Relaxed structures: Fm-3m Cu(100) on P-421m AgYTe2(001)

8 cells of Cu(100) on 1 of AgYTe2(001), with [010] along [100]; the film is strained by −0.2% and −0.2% in the plane and +0.3% along its normal. The learned potential PET-MAD placed the film on the substrate, for up to three pairs of terminations. DFT then relaxed up to 6 Å on each side of the interface, with the rest of the substrate held and the rest of the film rigid, and the same atoms of each slab alone.

The interface (Ag10Cu56Te20Y10), relaxed in r2SCAN+rVV10:
96
Lattice="7.1244 0 0 0 7.1244 0 0 0 48" pbc="T T F"
Te 2.019 1.553 7.126
Te 5.11 5.587 7.125
Y 7.122 3.567 7.985
Ag 0.001 0.004 8.487
Ag 3.559 3.57 8.479
Y 3.564 0.001 9.29
Te 5.609 2.054 9.955
Te 1.514 5.077 9.956
Te 2.12 1.442 11.822
Te 5.004 5.682 11.822
Y 0 3.562 12.209
Ag 0 0 13.146
Ag 3.562 3.562 13.146
Y 3.562 0 14.083
Te 5.682 2.12 14.47
Te 1.442 5.004 14.47
Te 2.12 1.442 16.456
Te 5.004 5.682 16.456
Y 0 3.562 16.843
Ag 0 0 17.78
Ag 3.562 3.562 17.78
Y 3.562 0 18.717
Te 5.682 2.12 19.104
Te 1.442 5.004 19.104
Te 2.12 1.442 21.09
Te 5.004 5.682 21.09
Y 0 3.562 21.476
Ag 0 0 22.413
Ag 3.562 3.562 22.413
Y 3.562 0 23.351
Te 5.664 2.119 23.695
Te 1.46 4.995 23.704
Te 5.169 5.795 25.641
Te 1.982 1.304 25.725
Y 7.12 3.543 25.976
Ag 3.545 3.591 26.332
Y 3.647 7.1 27.886
Te 1.654 4.833 28.187
Ag 0.285 0.272 28.276
Te 5.447 2.382 28.272
Cu 5.481 0.105 30.3
Cu 0.146 1.943 30.346
Cu 3.706 1.933 30.333
Cu 0.168 5.558 30.322
Cu 1.959 0.23 30.364
Cu 1.961 3.69 30.415
Cu 5.463 3.817 30.386
Cu 3.7 5.538 30.381
Cu 0.146 0.179 32.125
Cu 3.719 0.183 32.111
Cu 1.923 1.963 32.113
Cu 5.499 1.956 32.125
Cu 0.144 3.744 32.122
Cu 1.921 5.527 32.149
Cu 5.513 5.526 32.097
Cu 3.712 3.733 32.152
Cu 1.935 0.191 33.904
Cu 5.488 0.169 33.899
Cu 3.711 1.949 33.904
Cu 0.15 1.954 33.904
Cu 1.925 3.736 33.911
Cu 5.492 3.746 33.905
Cu 0.142 5.524 33.91
Cu 3.724 5.528 33.902
Cu 0.149 0.178 35.673
Cu 3.711 0.178 35.673
Cu 1.93 1.959 35.673
Cu 5.493 1.959 35.673
Cu 0.149 3.74 35.673
Cu 3.711 3.74 35.673
Cu 1.93 5.521 35.673
Cu 5.493 5.521 35.673
Cu 1.93 0.179 37.432
Cu 5.492 0.179 37.432
Cu 0.149 1.96 37.432
Cu 3.711 1.96 37.432
Cu 1.93 3.741 37.432
Cu 5.492 3.741 37.432
Cu 0.149 5.522 37.432
Cu 3.711 5.522 37.432
Cu 0.147 0.177 39.214
Cu 3.709 0.177 39.214
Cu 1.928 1.958 39.214
Cu 5.49 1.958 39.214
Cu 0.147 3.739 39.214
Cu 3.709 3.739 39.214
Cu 1.928 5.521 39.214
Cu 5.49 5.521 39.214
Cu 1.927 0.177 40.937
Cu 5.49 0.177 40.937
Cu 0.146 1.958 40.937
Cu 3.708 1.958 40.937
Cu 1.927 3.739 40.937
Cu 5.49 3.739 40.937
Cu 0.146 5.52 40.937
Cu 3.708 5.52 40.937

The strained slab of Fm-3m Cu(100) alone (Cu56), relaxed in r2SCAN+rVV10:
56
Lattice="7.1244 0 0 0 7.1244 0 0 0 24" pbc="T T F"
Cu 1.919 0.163 6.648
Cu 5.484 0.164 6.647
Cu 0.141 1.946 6.648
Cu 3.701 1.943 6.647
Cu 1.922 3.726 6.648
Cu 5.482 3.726 6.647
Cu 0.139 5.505 6.648
Cu 3.702 5.508 6.648
Cu 0.14 0.164 8.394
Cu 3.702 0.164 8.395
Cu 1.921 1.945 8.395
Cu 5.483 1.945 8.394
Cu 0.139 3.726 8.394
Cu 3.703 3.726 8.394
Cu 1.921 5.507 8.395
Cu 5.483 5.508 8.395
Cu 1.922 0.164 10.205
Cu 5.484 0.164 10.206
Cu 0.141 1.945 10.205
Cu 3.703 1.945 10.205
Cu 1.921 3.726 10.205
Cu 5.484 3.726 10.206
Cu 0.14 5.508 10.205
Cu 3.703 5.507 10.206
Cu 0.141 0.164 12.001
Cu 3.704 0.164 12.001
Cu 1.923 1.945 12.001
Cu 5.485 1.945 12.001
Cu 0.141 3.726 12.001
Cu 3.704 3.726 12.001
Cu 1.923 5.507 12.001
Cu 5.485 5.507 12.001
Cu 1.922 0.165 13.76
Cu 5.485 0.165 13.76
Cu 0.141 1.946 13.76
Cu 3.704 1.946 13.76
Cu 1.922 3.727 13.76
Cu 5.485 3.727 13.76
Cu 0.141 5.508 13.76
Cu 3.704 5.508 13.76
Cu 0.139 0.163 15.542
Cu 3.701 0.163 15.542
Cu 1.92 1.944 15.542
Cu 5.482 1.944 15.542
Cu 0.139 3.725 15.542
Cu 3.701 3.725 15.542
Cu 1.92 5.506 15.542
Cu 5.482 5.506 15.542
Cu 1.92 0.163 17.265
Cu 5.482 0.163 17.265
Cu 0.138 1.944 17.265
Cu 3.701 1.944 17.265
Cu 1.92 3.725 17.265
Cu 5.482 3.725 17.265
Cu 0.138 5.506 17.265
Cu 3.701 5.506 17.265
